CsLiZnSe2 (I-4m2)

CsLiZnSe2 was modelled from CsLiZnO2 (I-4m2; itself a constructed crystal) by replacing O by Se.

VASP relaxed the cell in r2SCAN, with PBE PAW potentials (Li_sv, Zn, Se, Cs_sv), a 520 eV cutoff, Gaussian smearing of 0.02 eV. That geometry also served for the hybrid HSE06 (VASP). A copy was also relaxed with PBEsol (Quantum ESPRESSO) and PBEsol+U (VASP; U = 5 eV on Zn d).

Computing times, on virtual CPUs of a shared Intel Xeon server
Method | k-points | One run
r2SCAN (VASP) | 7×7×7 | not given
PBEsol (Quantum ESPRESSO) | 7×7×7 | 3.4 min on 1 CPU
PBEsol+U (VASP) | 7×7×7 | not given
SCAN (GPAW) | 7×7×7 | not given
HLE17 (VASP) | 7×7×7 | not given
ωB97X (VASP) | 4×4×4 | not given
HSE06 (VASP) | 4×4×4 | not given
One run is the wall time to compute the 5-atom cell from scratch, at fixed geometry with those k-points, plus any analysis of its bands, orbitals and charges, which differs between methods.

Property | r2SCAN | HSE06 | PBEsol | PBEsol+U
Band gap (eV) | 2.51 | 2.99 | 1.97 | 2.09
Formation energy (eV/atom) | −1.285 | n/a | −1.092 | n/a
Volume per atom (Å³) | 26.02 | n/a | 24.81 | 24.85
Bulk modulus (GPa) | n/a | n/a | 29 | n/a
Harmonic-mean electron mass (m_e) | 0.228 | n/a | 0.192 | 0.197
Harmonic-mean hole mass (m_e) | 0.63 | n/a | 0.53 | 0.54
Shear modulus (GPa) | n/a | n/a | 20 | n/a

In r2SCAN the gap is direct; the valence edge is mainly Se p; the conduction edge is mainly Zn s and Se s. ωB97X typically makes a semiconductor's gap 4.2 eV too wide. The hybrid ωB97X in the program VASP disagrees on the band gap, giving 7.32 eV. HLE17 in the program VASP disagrees on the harmonic-mean hole mass, giving 0.88 m_e.

At 0 K, r2SCAN finds no imaginary vibration at the zone centre.

The crystal is tetragonal, I-4m2 (No. 119), with a = 4.206 Å, c = 14.713 Å. Its sites are Li 2c (0, 1/2, 1/4); Se 4e (0, 0, 0.3452); Zn 2d (1/2, 0, 1/4); Cs 2a (0, 0, 0).